Relaxed structures from a DFT study of interstitial B at the Σ5 (210)[001] symmetric tilt grain boundary in CsCl-type RuAl

They can include metastable forms and reference structures, such as a clean host or a free molecule. Learned potentials proposed many of the starting structures, and made any amorphous part.

A bicrystal and its third vector (Al102BRu102), relaxed in r2SCAN:
205
Lattice="8.9491 0 0 0 13.3405 -0.0008 0 -0.0013 23.1311" pbc="T T T"
Al 1.494 8.791 0.237
Al 4.475 8.792 0.24
Al 7.456 8.791 0.237
Ru 0 10.863 0.199
Ru 2.983 10.865 0.197
Ru 5.966 10.865 0.197
Al 1.492 2.017 0.324
Al 4.475 2.015 0.324
Al 7.458 2.017 0.324
Ru 0 4.005 0.526
Ru 2.984 4.006 0.521
Ru 5.965 4.006 0.521
Al 1.491 5.8 1.627
Al 4.475 5.801 1.626
Al 7.459 5.8 1.627
Al 1.492 12.462 1.628
Al 4.475 12.461 1.629
Al 7.458 12.462 1.628
Ru 0 7.882 1.977
Ru 2.983 7.881 1.982
Ru 5.966 7.881 1.982
Ru 0 1.17 2.052
Ru 2.983 1.169 2.051
Ru 5.967 1.169 2.05
Al 1.491 3.219 2.716
Al 4.475 3.218 2.715
Al 7.459 3.22 2.716
Al 1.49 9.863 2.729
Al 4.475 9.859 2.74
Al 7.46 9.863 2.729
Ru 0.001 5.17 3.468
Ru 2.984 5.165 3.465
Ru 5.966 5.165 3.465
Ru 0.001 11.799 3.457
Ru 2.983 11.798 3.459
Ru 5.967 11.798 3.459
Al 1.491 0.494 4.094
Al 4.475 0.494 4.093
Al 7.459 0.494 4.094
Al 1.487 7.203 4.052
Al 4.475 7.204 4.058
Al 7.462 7.203 4.052
Ru 0 2.49 4.713
Ru 2.983 2.488 4.708
Ru 5.967 2.488 4.709
Ru 0.001 9.17 4.722
Ru 2.974 9.169 4.72
Ru 5.976 9.169 4.72
Al 4.475 4.458 5.448
Al 1.486 4.458 5.452
Al 7.464 4.458 5.452
Al 1.489 11.116 5.515
Al 4.475 11.112 5.508
Al 7.461 11.116 5.515
Ru 2.969 6.506 6.046
Ru 5.98 6.507 6.047
Ru 0 6.509 6.061
Ru 0.001 13.14 6.077
Ru 2.985 13.137 6.076
Ru 5.965 13.136 6.075
Al 1.489 1.822 6.704
Al 4.475 1.821 6.705
Al 7.46 1.822 6.704
Al 1.459 8.505 6.724
Al 4.475 8.5 6.667
Al 7.49 8.505 6.723
Ru 2.976 3.802 7.44
Ru 5.973 3.802 7.441
Ru 0 3.808 7.454
Ru 0 10.429 7.54
Ru 2.991 10.409 7.539
Ru 5.959 10.409 7.539
Al 4.475 5.813 7.925
Al 1.462 5.841 7.993
Al 7.487 5.841 7.994
Al 1.495 12.483 8.037
Al 4.475 12.49 8.042
Al 7.455 12.483 8.037
Ru 0.001 1.16 8.728
Ru 2.975 1.164 8.728
Ru 5.975 1.164 8.728
Ru 3.015 7.79 8.726
Ru 5.935 7.79 8.727
Ru 0 7.808 8.92
Al 4.474 3.043 9.453
Al 1.463 3.085 9.472
Al 7.487 3.085 9.472
Al 1.527 9.715 9.655
Al 4.475 9.716 9.685
Al 7.423 9.714 9.656
Ru 3.012 5.146 9.915
Ru 5.938 5.145 9.915
Ru 0.001 5.247 10.031
Ru 0 11.83 10.048
Ru 2.98 11.84 10.055
Ru 5.97 11.839 10.055
Al 1.483 0.539 10.598
Al 4.475 0.539 10.59
Al 7.467 0.539 10.598
Ru 4.474 7.131 10.733
Ru 1.803 7.163 10.824
Ru 7.146 7.162 10.826
Ru 2.982 2.443 11.749
Ru 5.966 2.443 11.75
B 0.001 6.841 11.715
Ru 0 2.471 11.76
Al 1.532 4.519 11.807
Al 4.474 4.513 11.801
Al 7.418 4.519 11.806
Al 1.477 11.292 11.883
Al 4.475 11.341 11.887
Al 7.472 11.292 11.883
Ru 0 9.198 11.964
Ru 2.996 9.357 12.121
Ru 5.953 9.357 12.121
Al 1.485 0.871 13.196
Al 4.474 0.867 13.195
Al 7.463 0.871 13.196
Al 1.551 7.545 13.234
Al 4.474 7.536 13.174
Al 7.399 7.546 13.235
Ru -0.001 5.47 13.532
Ru 2.993 5.451 13.552
Ru 5.956 5.452 13.552
Ru 0 12.146 13.619
Ru 2.972 12.167 13.611
Ru 5.977 12.166 13.612
Al 1.494 3.471 14.314
Al 4.475 3.471 14.32
Al 7.455 3.471 14.313
Al 1.509 10.114 14.294
Al 4.474 10.131 14.292
Al 7.44 10.114 14.295
Ru -0.001 1.532 15.029
Ru 2.983 1.534 15.029
Ru 5.965 1.533 15.029
Ru 0 8.172 15.024
Ru 3 8.171 15.056
Ru 5.949 8.171 15.056
Al 1.49 6.132 15.632
Al 4.475 6.126 15.634
Al 7.46 6.132 15.632
Al 1.494 12.839 15.666
Al 4.474 12.836 15.657
Al 7.455 12.839 15.666
Ru 0 4.161 16.303
Ru 2.979 4.166 16.298
Ru 5.971 4.166 16.298
Ru 0 10.846 16.273
Ru 2.985 10.847 16.285
Ru 5.963 10.847 16.286
Al 1.487 8.874 17.023
Al 4.475 8.879 17.041
Al 7.463 8.874 17.022
Al 1.493 2.219 17.091
Al 4.475 2.224 17.089
Al 7.456 2.219 17.091
Ru 0 0.2 17.648
Ru 2.985 0.199 17.648
Ru 5.964 0.199 17.648
Ru 0 6.824 17.624
Ru 2.982 6.824 17.627
Ru 5.968 6.824 17.627
Al 1.493 4.837 18.285
Al 4.475 4.836 18.281
Al 7.457 4.837 18.285
Al 1.489 11.514 18.273
Al 4.474 11.514 18.277
Al 7.46 11.514 18.272
Ru 0 9.533 19.013
Ru 2.98 9.534 19.017
Ru 5.97 9.533 19.017
Ru 0 2.926 19.124
Ru 2.984 2.929 19.125
Ru 5.966 2.929 19.125
Al 1.49 7.506 19.541
Al 4.475 7.506 19.54
Al 7.46 7.505 19.541
Al 1.492 0.847 19.609
Al 4.475 0.848 19.61
Al 7.457 0.847 19.609
Ru 0 12.167 20.298
Ru 2.983 12.167 20.298
Ru 5.967 12.166 20.298
Ru 0.001 5.544 20.389
Ru 2.984 5.545 20.386
Ru 5.966 5.545 20.386
Al 1.489 10.255 21.037
Al 4.475 10.255 21.036
Al 7.461 10.255 21.038
Al 1.491 3.622 21.259
Al 4.475 3.621 21.259
Al 7.459 3.622 21.259
Ru 0 8.156 21.52
Ru 2.984 8.158 21.518
Ru 5.965 8.158 21.518
Ru 0 1.491 21.621
Ru 2.983 1.491 21.622
Ru 5.966 1.491 21.622
Al 1.492 12.785 22.165
Al 4.475 12.785 22.165
Al 7.458 12.785 22.165
Ru 1.496 6.193 22.364
Ru 4.475 6.192 22.363
Ru 7.454 6.193 22.364
